Relaxed surfaces of AuPt3Bi5Te3 (P3m1)

Miller indices refer to the conventional cell with roughly a = 8.3 Å, c = 5.3 Å. A slab's termination, or an adsorbate's site, needn't be the most stable one. Unless it was free, the lattice is the bulk crystal's, which may come from another functional.

A (0001) slab (2 Au, 10 Bi, 6 Pt and 6 Te atoms), relaxed in r2SCAN+D4 with the first 8 atoms held:
24
Lattice="8.2744 0 0 -4.1372 7.1659 0 0 0 22.7702" pbc="T T F"
Bi 0 2.506 10.044
Bi -1.967 5.913 10.044
Bi 1.967 5.913 10.044
Bi 4.137 2.389 10.149
Bi 0 4.777 12.621
Te 2.154 1.244 12.673
Te 6.12 1.244 12.673
Te 4.137 4.678 12.673
Te 2.148 1.24 7.318
Te 6.126 1.24 7.318
Te 4.137 4.685 7.318
Bi 0 4.777 7.335
Au 0 0 8.589
Pt 4.137 0.044 8.622
Pt 2.107 3.561 8.622
Pt 6.167 3.561 8.622
Au 0 0 13.965
Pt 4.137 0.034 14.012
Pt 2.098 3.566 14.012
Pt 6.176 3.566 14.012
Bi 0 2.475 15.425
Bi -1.993 5.928 15.425
Bi 1.993 5.928 15.425
Bi 4.137 2.389 15.499

A (01-11) slab (3 Au, 15 Bi, 9 Pt and 9 Te atoms), relaxed in r2SCAN+D4 with the first 12 atoms held:
36
Lattice="8.2744 0 0 -4.1372 8.9674 0 0 0 26.0262" pbc="T T F"
Te 0 7.666 11.538
Bi 4.137 7.556 11.556
Pt 2.1 0.391 11.937
Pt 6.175 0.391 11.937
Bi 0 2.095 12.44
Bi 4.137 2.252 12.453
Te -2.154 4.684 13.781
Te 2.154 4.684 13.781
Au 0 6.465 14.081
Pt 4.137 6.452 14.123
Bi -2.17 8.34 14.488
Bi 2.17 8.34 14.488
Bi 4.137 4.434 7.308
Te 0 4.487 7.25
Pt -2.008 6.066 7.872
Pt 2.008 6.066 7.872
Bi 4.137 7.68 8.309
Bi 0 7.828 8.482
Te 2.161 1.455 9.449
Te 6.114 1.455 9.449
Au 0 3.232 9.804
Pt 4.137 3.226 9.82
Bi -2.173 5.014 10.356
Bi 2.173 5.014 10.356
Te 4.137 1.979 15.733
Bi 0 1.846 15.858
Pt 2.112 3.63 16.235
Pt 6.163 3.63 16.235
Bi 0 5.324 16.759
Bi 4.137 5.63 16.756
Au 4.137 0.412 18.086
Pt 0 0.522 18.187
Te -2.167 7.701 18.314
Te 2.167 7.701 18.314
Bi 2.04 2.289 18.636
Bi 6.235 2.289 18.636

A (10-10) slab (2 Au, 10 Bi, 6 Pt and 6 Te atoms), relaxed in r2SCAN+D4 with the first 8 atoms held:
24
Lattice="5.3911 0 0 0 8.2744 0 0 0 27.647" pbc="T T F"
Pt 5.389 2.1 12.075
Pt 5.389 6.175 12.075
Bi 1.425 0 13.134
Bi 1.529 4.137 13.251
Te 4.053 2.154 14.396
Te 4.053 6.12 14.396
Au 5.363 0 15.64
Pt 5.389 4.137 15.604
Te 3.802 1.975 7.397
Te 3.802 6.3 7.397
Au 5.055 4.137 8.372
Pt 5.146 0 8.474
Bi 1.236 2.075 9.466
Bi 1.236 6.2 9.466
Bi 4.041 0 10.919
Te 3.965 4.137 11.113
Bi 1.492 2.166 16.748
Bi 1.492 6.108 16.748
Bi 4.018 4.137 18.137
Te 3.953 0 18.448
Pt 0.118 2.032 19.103
Pt 0.118 6.243 19.103
Bi 1.531 4.137 20.059
Bi 1.546 0 20.234

A (11-20) slab (3 Au, 15 Bi, 9 Pt and 9 Te atoms), relaxed in r2SCAN+D4:
36
Lattice="5.3911 0 0 0 14.3317 0 0 0 26.8096" pbc="T T F"
Te 4.187 13.625 6.957
Bi 1.643 1.052 7.415
Pt 4.409 11.707 8.665
Bi 4.169 2.459 9.174
Bi 1.302 4.477 9.168
Te 4.026 9.217 9.223
Au 0.168 6.991 9.282
Pt 0.123 14.266 9.354
Bi 1.66 11.965 9.475
Bi 1.608 1.277 11.232
Pt 5.302 10.686 11.229
Te 4.068 13.119 11.329
Pt 0.081 3.554 11.43
Te 3.976 5.783 11.439
Bi 1.408 8.379 11.485
Te 4.16 2.374 13.405
Bi 1.617 4.875 13.405
Pt 5.312 7.059 13.405
Bi 3.944 9.486 13.405
Bi 1.367 11.685 13.405
Au 0.174 14.316 13.405
Bi 1.408 8.379 15.324
Pt 0.081 3.554 15.38
Te 3.976 5.783 15.371
Te 4.068 13.119 15.481
Bi 1.608 1.277 15.578
Pt 5.302 10.686 15.581
Bi 1.66 11.965 17.335
Au 0.168 6.991 17.528
Pt 0.123 14.266 17.456
Bi 4.169 2.459 17.635
Bi 1.302 4.477 17.641
Te 4.026 9.217 17.586
Pt 4.409 11.707 18.145
Bi 1.643 1.052 19.394
Te 4.187 13.625 19.853

A (11-21) slab (8 Au, 40 Bi, 24 Pt and 24 Te atoms), relaxed in r2SCAN+D4 with the first 32 atoms held:
96
Lattice="9.8757 0 0 1.0468 19.7237 0 0 0 27.62" pbc="T T F"
Te 9.145 9.376 12.117
Te 9.669 19.238 12.117
Bi 5.369 1.111 12.225
Bi 5.892 10.973 12.225
Te 3.874 4.521 12.253
Bi 0.835 6.062 12.289
Te 4.397 14.383 12.253
Bi 1.358 15.924 12.289
Pt 2.942 2.131 13.023
Pt 8.168 7.034 12.973
Pt 3.465 11.992 13.023
Pt 8.691 16.896 12.973
Te 0.551 3.034 13.826
Bi 5.651 7.926 13.794
Bi 2.596 9.497 13.786
Te 1.075 12.896 13.826
Bi 6.174 17.788 13.794
Bi 3.119 19.359 13.786
Bi 7.187 4.656 13.947
Bi 7.71 14.518 13.947
Au 9.337 0.568 14.623
Pt 4.649 5.459 14.639
Au 9.861 10.43 14.623
Pt 5.173 15.321 14.639
Te 2.213 6.273 15.399
Te 2.736 16.135 15.399
Te 6.817 1.418 15.535
Bi 8.835 7.87 15.508
Te 7.34 11.28 15.535
Bi 9.359 17.731 15.508
Bi 3.778 2.959 15.571
Bi 4.301 12.821 15.571
Bi 9.585 4.12 7.187
Bi 9.91 13.875 7.227
Te 5.355 8.714 7.334
Bi 1.016 1.347 7.503
Bi 1.336 11.062 7.531
Au 3.551 6.96 8.159
Pt 8.373 1.87 8.31
Pt 8.689 11.637 8.288
Au 3.883 16.472 8.405
Bi 2.393 4.264 8.732
Bi 2.776 13.878 8.662
Te 5.858 2.578 8.761
Te 6.254 12.419 8.848
Te 1.004 7.528 8.901
Te 1.361 17.457 8.96
Bi 7.784 9.148 9.08
Bi 8.48 19.232 9.252
Pt 4.817 0.333 9.718
Pt 5.247 10.094 9.734
Pt 9.901 5.195 9.78
Pt 10.395 15.03 9.755
Bi 2.257 1.163 10.406
Bi 2.73 11.027 10.429
Te 7.533 6.126 10.522
Te 8.027 15.947 10.552
Bi 9.053 2.833 10.747
Bi 9.535 12.634 10.673
Bi 4.824 17.733 10.676
Bi 4.254 7.807 10.836
Pt 1.684 8.546 11.312
Pt 2.224 18.429 11.324
Au 6.401 3.654 11.353
Au 6.918 13.512 11.363
Pt 1.249 3.939 16.284
Pt 6.372 8.882 16.326
Pt 1.792 13.792 16.282
Pt 6.932 18.763 16.374
Te 3.817 9.605 17.023
Bi 9.134 14.625 17.036
Te 4.388 19.468 17.043
Bi 8.571 4.729 17.066
Bi 5.954 16.207 17.135
Bi 0.436 1.501 17.188
Bi 5.338 6.392 17.215
Bi 0.819 11.377 17.203
Pt 5.117 1.517 17.748
Pt 5.548 11.322 17.805
Pt 7.795 2.166 17.864
Pt 8.183 12.178 17.874
Au 2.75 7.315 18.041
Au 3.372 17.136 18.049
Bi 7.613 9.415 18.715
Bi 2.43 14.633 18.8
Bi 8.167 19.364 18.771
Bi 1.631 4.885 18.853
Te 5.858 13.444 19.228
Te 5.082 3.565 19.288
Pt 9.865 15.78 19.316
Pt 9 5.961 19.434
Te 0.598 8.186 19.406
Te 1.12 18.106 19.357
Bi 7.906 3.578 20.195
Bi 8.704 13.502 20.207
Te 6.765 7.089 20.305

A (12-31) slab (5 Au, 25 Bi, 15 Pt and 15 Te atoms), relaxed in r2SCAN+D4 with the first 24 atoms held:
60
Lattice="9.8757 0 0 -2.4196 13.3741 0 0 0 25.9151" pbc="T T F"
Bi 1.805 7.899 10.921
Te 3.059 1.261 11.011
Pt 2.807 10.498 11.134
Pt 3.991 3.768 11.171
Bi 4.86 6.374 11.298
Bi 3.678 13.151 11.425
Te 5.244 9.896 12.07
Te 6.381 3.089 12.171
Au 7.471 5.676 12.339
Pt 6.221 12.376 12.326
Bi -1.379 8.374 12.568
Bi -0.254 1.547 12.686
Bi -1.138 11.713 13.341
Te 0.116 5.075 13.431
Pt 2.284 0.938 13.555
Pt 1.048 7.582 13.591
Bi 1.917 10.188 13.719
Bi 3.155 3.59 13.845
Te 4.72 0.335 14.491
Te 3.438 6.903 14.591
Pt 5.698 2.816 14.747
Au 4.528 9.489 14.759
Bi 5.554 12.188 14.988
Bi 6.678 5.361 15.106
Te 0.525 2.549 7.259
Te -0.729 9.334 7.282
Au 0.823 11.444 7.732
Pt 1.967 4.66 7.786
Bi 3.065 7.148 8.041
Bi 4.342 0.639 8.17
Bi 4.549 4.206 8.431
Te 3.474 10.977 8.524
Pt 6.897 0.037 8.816
Pt 5.665 6.728 8.76
Bi 7.904 2.564 8.943
Bi 6.638 9.349 8.953
Te 8.107 6.146 9.546
Te 6.855 12.608 9.677
Pt -0.733 8.599 9.941
Au 0.535 1.837 10.004
Bi 1.5 4.519 10.412
Bi 0.223 11.07 10.504
Bi 8.274 2.186 15.707
Te 7.087 8.857 15.76
Pt -0.654 4.789 15.967
Pt -1.929 11.36 16.034
Bi 1.509 0.527 16.195
Bi 0.256 7.459 16.255
Pt 2.744 6.487 17.046
Au 1.73 12.992 17.1
Bi 3.441 9.136 17.348
Bi 5.007 2.532 17.358
Te 0.34 10.65 17.387
Te 1.496 4.222 17.551
Bi 5.337 5.843 17.941
Pt 5.958 8.506 18.036
Pt 7.46 1.709 18.188
Bi 8.329 4.273 18.515
Bi 6.695 11.079 18.509
Te 4.122 12.677 18.612

A (03-31) slab (5 Au, 25 Bi, 15 Pt and 15 Te atoms), relaxed in r2SCAN+D4 with the first 21 atoms held:
60
Lattice="8.2744 0 0 -4.1372 17.6897 0 0 0 25.355" pbc="T T F"
Au 0 14.761 10.967
Pt 4.137 14.771 11.01
Bi 4.137 10.289 11.598
Te -2.154 13.06 11.573
Te 2.154 13.06 11.573
Bi 0 10.145 11.662
Pt 2.1 8.412 12.053
Pt 6.175 8.412 12.053
Te 4.137 6.74 12.529
Bi 1.967 3.836 12.594
Bi 6.307 3.836 12.594
Bi 0 6.652 12.599
Pt 0 2.01 13.194
Au 4.137 2.001 13.151
Te 1.983 0.299 13.757
Te 6.292 0.299 13.757
Bi 0 15.074 13.846
Bi 4.137 15.218 13.782
Pt -2.1 13.341 14.237
Pt 2.1 13.341 14.237
Te 4.137 11.669 14.713
Bi 4.127 0.443 7.409
Bi -0.013 0.346 7.489
Pt -2.034 16.375 7.89
Pt 2.011 16.373 7.892
Te -0.012 14.704 8.032
Bi 4.127 14.633 8.201
Bi -2.171 11.72 8.59
Bi 2.167 11.727 8.579
Au -0.002 9.949 8.843
Pt 4.135 9.913 8.952
Te 2.111 8.189 9.326
Te 6.156 8.19 9.307
Bi 0 5.163 9.402
Bi 4.142 5.414 9.742
Pt 6.162 3.545 9.902
Pt 2.112 3.553 9.904
Te 4.136 1.858 10.03
Bi 0.002 1.796 10.251
Bi -2.176 16.585 10.577
Bi 2.174 16.584 10.576
Bi 1.955 8.625 14.85
Bi 0.04 11.599 14.789
Bi 6.222 8.571 14.908
Pt -0.028 6.781 15.309
Au 4.085 6.81 15.481
Bi -0.026 2.434 15.948
Bi 4.113 2.155 16.049
Te 1.97 5.184 15.973
Te 6.24 5.174 15.987
Pt 1.968 0.457 16.34
Pt 6.264 0.475 16.341
Bi -0.031 16.447 16.76
Bi -1.857 13.693 16.936
Bi 2.126 13.742 17.001
Au 4.265 11.74 17.509
Pt 0.135 11.868 17.469
Te -1.824 10.197 17.767
Te 4.114 17.519 17.931
Te 2.137 11.35 19.032

A (11-20) slab (3 Au, 15 Bi, 9 Pt and 9 Te atoms), relaxed in r2SCAN+D4:
36
Lattice="5.3911 0 0 0 14.3317 0 0 0 27.0434" pbc="T T F"
Te 3.886 12.895 7.353
Bi 1.52 8.57 7.6
Pt 0.029 10.838 7.566
Te 4.505 2.724 8.953
Au 5.137 0.093 9.3
Bi 1.521 4.697 9.405
Bi 4.046 9.422 9.353
Pt 0.179 7.124 9.483
Bi 1.385 12.097 9.501
Te 4.017 5.876 11.221
Pt 5.381 3.546 11.39
Bi 1.323 1.158 11.475
Bi 1.448 8.44 11.514
Pt 5.359 10.734 11.515
Te 4.008 13.047 11.55
Bi 4.002 2.424 13.522
Bi 1.368 4.545 13.522
Au 5.299 7.089 13.522
Te 3.95 9.6 13.522
Bi 1.522 11.897 13.522
Pt 5.356 14.25 13.522
Bi 1.448 8.44 15.529
Pt 5.359 10.734 15.528
Te 4.008 13.047 15.493
Bi 1.323 1.158 15.569
Pt 5.381 3.546 15.654
Te 4.017 5.876 15.822
Bi 1.385 12.097 17.542
Bi 1.521 4.697 17.639
Pt 0.179 7.124 17.56
Au 5.137 0.093 17.743
Bi 4.046 9.422 17.69
Te 4.505 2.724 18.09
Bi 1.52 8.57 19.444
Pt 0.029 10.838 19.477
Te 3.886 12.895 19.69

A (01-12) slab (5 Au, 25 Bi, 15 Pt and 15 Te atoms), relaxed in r2SCAN+D4 with the first 24 atoms held:
60
Lattice="8.2744 0 0 0 15.3121 0 0 0 27.5858" pbc="T T F"
Bi 0 0.055 11.587
Bi 4.137 0.201 11.644
Pt 0 10.469 11.906
Au 4.137 10.493 11.868
Bi 4.137 5.543 12.276
Te 0 5.654 12.289
Bi 1.967 12.177 12.787
Bi 6.307 12.177 12.787
Pt 2.038 7.166 13.148
Pt 6.237 7.166 13.148
Te 2.154 2.161 13.603
Te 6.12 2.161 13.603
Bi 4.137 8.66 14.11
Bi 0 8.806 14.167
Au 0 3.786 14.391
Pt 4.137 3.762 14.428
Bi 0 14.148 14.799
Te 4.137 14.259 14.812
Bi 2.17 5.47 15.31
Bi 6.105 5.47 15.31
Pt 2.1 0.459 15.671
Pt 6.175 0.459 15.671
Te 1.983 10.766 16.126
Te 6.292 10.766 16.126
Te 0 3.816 7.244
Bi 4.137 3.732 7.333
Pt 2.003 5.139 8.316
Pt 6.271 5.139 8.316
Te 2.144 0.236 8.548
Te 6.13 0.236 8.548
Bi 4.137 6.553 9.207
Au 0 1.851 9.319
Pt 4.137 1.821 9.372
Bi 0 6.665 9.396
Bi 0 12.275 9.839
Te 4.137 12.355 9.812
Bi 2.157 3.388 10.377
Bi 6.118 3.388 10.377
Pt 2.096 13.873 10.62
Pt 6.178 13.873 10.62
Te 1.972 8.883 11.062
Te 6.303 8.883 11.062
Bi 0 1.963 16.643
Bi 4.137 2.213 16.706
Au 4.137 12.389 16.893
Pt 0 12.379 16.95
Te 0 7.565 17.167
Bi 4.137 7.383 17.279
Bi 1.989 14.085 17.813
Bi 6.286 14.085 17.813
Pt 2.03 9.001 18.136
Pt 6.244 9.001 18.136
Te 2.149 3.758 18.769
Te 6.126 3.758 18.769
Au 0 5.435 19.105
Bi 4.137 10.506 19.087
Bi 0 10.618 19.1
Pt 4.137 5.48 19.188
Bi 2.117 7.06 20.113
Bi 6.157 7.06 20.113

A (02-21) slab (4 Au, 20 Bi, 12 Pt and 12 Te atoms), relaxed in r2SCAN+D4 with the first 12 atoms held:
48
Lattice="8.2744 0 0 -4.1372 12.9463 0 0 0 26.8396" pbc="T T F"
Bi 1.967 2.404 13.091
Bi 6.307 2.404 13.091
Bi 0 8.78 13.237
Bi 4.137 8.932 13.198
Au 4.137 0.5 13.331
Pt -2.1 7.005 13.33
Pt 2.1 7.005 13.33
Pt 0 0.502 13.375
Te 4.137 5.276 13.518
Bi 0 5.178 13.572
Te -2.154 11.667 13.642
Te 2.154 11.667 13.642
Bi 0.004 12.92 7.414
Te 0.002 9.486 7.534
Bi 4.139 12.786 7.452
Bi 4.141 9.392 7.645
Pt -2.017 11.121 7.605
Pt 2.023 11.119 7.607
Bi 0 4.279 10.225
Te 4.138 0.883 10.255
Bi -2.192 10.858 10.299
Bi 2.192 10.857 10.301
Bi 0.001 0.798 10.426
Pt 2.111 2.578 10.401
Pt 6.163 2.579 10.402
Au -0.001 9.021 10.361
Pt 4.138 8.982 10.402
Bi 4.137 4.45 10.539
Te -2.138 7.199 10.643
Te 2.137 7.199 10.643
Bi -0.003 0.633 16.116
Bi -2.006 6.661 16.194
Bi 2.012 6.657 16.193
Bi 4.136 0.365 16.26
Pt 0 4.839 16.314
Te 4.135 9.809 16.321
Pt -2.114 11.525 16.303
Pt 2.11 11.524 16.303
Au 4.139 4.795 16.414
Bi -0.004 9.761 16.452
Te 1.975 3.112 16.71
Te 6.3 3.114 16.724
Bi -2.057 11.015 19.009
Bi 2.051 11.014 19.009
Au 4.134 9.087 19.055
Pt -0.003 9.207 19.064
Te 1.979 7.505 19.348
Te -1.985 7.504 19.351

A (21-31) slab (5 Au, 25 Bi, 15 Pt and 15 Te atoms), relaxed in r2SCAN+D4 with the first 18 atoms held:
60
Lattice="9.8757 0 0 2.4196 13.3741 0 0 0 26.5246" pbc="T T F"
Bi 10.13 4.232 11.799
Bi 11.425 10.778 11.918
Pt 5.362 13.366 12.034
Pt 4.178 6.636 12.07
Te 6.817 2.594 12.254
Te 8.099 9.162 12.355
Bi 6.721 6.15 13.155
Bi 7.789 12.778 13.187
Au 9.337 1.862 13.263
Pt 10.535 8.572 13.299
Te 3.494 4.422 13.414
Bi 4.604 11.086 13.458
Bi 3.197 8.046 14.219
Bi 2.072 1.218 14.338
Pt 5.885 3.806 14.454
Pt 7.121 10.45 14.491
Te 9.76 6.408 14.675
Te 11.042 12.976 14.775
Te 3.777 9.006 7.31
Te 2.762 2.463 7.36
Pt 10.533 12.416 7.573
Bi 1.867 5.19 8.316
Bi 3.206 12.008 8.345
Bi 8.844 4.016 8.429
Au 5.689 7.652 8.5
Pt 4.483 1.016 8.637
Te 9.911 10.192 8.584
Bi 8.299 6.906 9.367
Bi 7.01 0.475 9.532
Pt 2.431 9.642 9.594
Pt 1.28 2.893 9.666
Te 6.34 12.173 9.795
Te 5.178 5.35 9.94
Te 0.577 0.573 10.769
Bi 3.71 2.384 10.87
Pt 7.601 4.747 10.895
Bi 1.645 7.333 10.947
Bi 4.754 9.042 10.897
Au 8.817 11.414 10.864
Bi 9.634 9.907 15.549
Au 2.385 5.646 15.711
Te 6.419 8.176 15.732
Bi 8.281 3.378 15.807
Pt 3.544 12.439 15.794
Bi 5.24 1.497 15.87
Bi 6.172 11.941 16.578
Bi 5.096 5.071 16.727
Pt 7.779 0.905 16.928
Pt 8.788 7.625 16.859
Pt 11.101 11.636 17.186
Te 1.612 3.36 17.532
Au 5.125 9.553 17.817
Pt 4.142 2.825 17.906
Bi 0.432 0.518 18.018
Bi 1.304 6.988 17.969
Bi 7.78 5.23 18.27
Te 2.53 9.679 18.312
Te 8.894 11.866 18.591
Bi 7.707 9.147 18.849
Bi 6.605 2.343 18.935

A (11-21) slab (4 Au, 20 Bi, 12 Pt and 12 Te atoms), relaxed in r2SCAN+D4 with the first 22 atoms held:
48
Lattice="9.8757 0 0 -0.5234 9.8618 0 0 0 29.2582" pbc="T T F"
Te -0.116 3.493 12.221
Bi 3.197 5.192 12.182
Bi 4.604 8.326 12.19
Bi 8.312 0.172 12.342
Au 2.404 2.535 13.019
Pt 7.121 7.457 13.035
Te 6.437 4.98 13.794
Bi 5.015 1.647 13.903
Te 1.166 9.835 13.93
Bi -0.212 6.719 13.967
Pt 8.828 4.128 14.651
Pt 3.602 9.032 14.7
Bi 8.07 1.568 15.472
Te 2.827 6.596 15.503
Bi 6.14 8.295 15.464
Bi 1.379 3.275 15.625
Pt 0.711 0.698 16.317
Au 5.347 5.639 16.301
Te 9.38 8.084 17.076
Te 4.632 3.077 17.213
Bi 7.958 4.751 17.185
Bi 2.731 9.822 17.249
Te 0.722 9.559 7.627
Pt 2.405 7.782 8.333
Bi 1.839 5.26 8.91
Te 7.219 1.097 9.032
Bi 4.777 6.874 9.25
Au 8.916 9.594 9.748
Pt 4.242 4.286 9.888
Te 3.498 1.849 10.49
Bi 6.818 3.593 10.632
Te 8.194 6.866 10.651
Bi 1.447 8.47 10.754
Pt 5.878 1.056 11.411
Pt 0.693 5.923 11.392
Pt 1.914 7.235 17.917
Pt 7.057 2.28 17.992
Bi 1.189 4.584 18.717
Bi 9.495 1.325 18.751
Bi 4.395 6.662 18.888
Te 5.971 0.093 19.249
Au 7.723 8.504 19.157
Pt 3.779 4.069 19.492
Bi 6.26 3.42 20.4
Bi 1.458 7.807 20.524
Te 7.493 6.153 20.747
Pt 0.109 5.529 20.959
Bi 2.785 5.313 21.735
